Relaxed structures: LaIrSiP

One point defect at a time was put into LaIrSiP: P vacancy; Si-on-Ir antisite. The perfect cell has 32 atoms. Its lattice was held, and the atoms relaxed.

A neutral P vacancy in LaIrSiP (P4/nmm), 32-atom cell, relaxed in r2SCAN:
{"group": "I4mm", "cell": {"a": 8.298, "c": 18.614}, "sites": [["Ir", "8d", 0, 0.2486, 0.4992], ["Ir", "8d", 0, 0.2502, 0.0004], ["La", "2a", 0, 0, 0.1443], ["La", "2a", 0, 0, 0.6523], ["La", "4b", 0, 0.5, 0.1519], ["La", "8c", 0.2481, 0.2481, 0.8499], ["P", "2a", 0, 0, 0.8166], ["P", "4b", 0, 0.5, 0.3161], ["P", "8c", 0.2466, 0.2466, 0.1855], ["Si", "2a", 0, 0, 0.4305], ["Si", "2a", 0, 0, 0.9372], ["Si", "4b", 0, 0.5, 0.4363], ["Si", "8c", 0.2484, 0.2484, 0.5644]]}

A neutral P vacancy in LaIrSiP (P4/nmm), 32-atom cell, relaxed in PBEsol:
{"group": "I4mm", "cell": {"a": 8.222, "c": 18.362}, "sites": [["Ir", "8d", 0, 0.2484, 0.499], ["Ir", "8d", 0, 0.2502, 0.0004], ["La", "2a", 0, 0, 0.1446], ["La", "2a", 0, 0, 0.652], ["La", "4b", 0, 0.5, 0.1512], ["La", "8c", 0.2478, 0.2478, 0.8501], ["P", "2a", 0, 0, 0.814], ["P", "4b", 0, 0.5, 0.3135], ["P", "8c", 0.2467, 0.2467, 0.1879], ["Si", "2a", 0, 0, 0.4283], ["Si", "2a", 0, 0, 0.9354], ["Si", "4b", 0, 0.5, 0.4346], ["Si", "8c", 0.2484, 0.2484, 0.566]]}

A neutral Si-on-Ir antisite in LaIrSiP (P4/nmm), 32-atom cell, relaxed in r2SCAN:
{"group": "I-4m2", "cell": {"a": 8.298, "c": 18.614}, "sites": [["Ir", "2b", 0, 0, 0.5], ["Ir", "4f", 0, 0.5, 0.5026], ["Ir", "8g", 0.2492, 0.2492, 0.5], ["La", "8i", 0, 0.2485, 0.3475], ["La", "8i", 0, 0.2494, 0.8493], ["P", "8i", 0, 0.249, 0.1828], ["P", "8i", 0, 0.2504, 0.685], ["Si", "2a", 0, 0, 0], ["Si", "8i", 0, 0.2471, 0.5651], ["Si", "8i", 0, 0.2551, 0.0634]]}

A neutral Si-on-Ir antisite in LaIrSiP (P4/nmm), 32-atom cell, relaxed in PBEsol:
{"group": "I-4m2", "cell": {"a": 8.222, "c": 18.362}, "sites": [["Ir", "2b", 0, 0, 0.5], ["Ir", "4f", 0, 0.5, 0.5022], ["Ir", "8g", 0.25, 0.25, 0], ["La", "8i", 0, 0.2486, 0.3481], ["La", "8i", 0, 0.2492, 0.8496], ["P", "8i", 0, 0.2485, 0.186], ["P", "8i", 0, 0.2508, 0.6877], ["Si", "2a", 0, 0, 0], ["Si", "8i", 0, 0.2472, 0.5668], ["Si", "8i", 0, 0.2553, 0.0658]]}
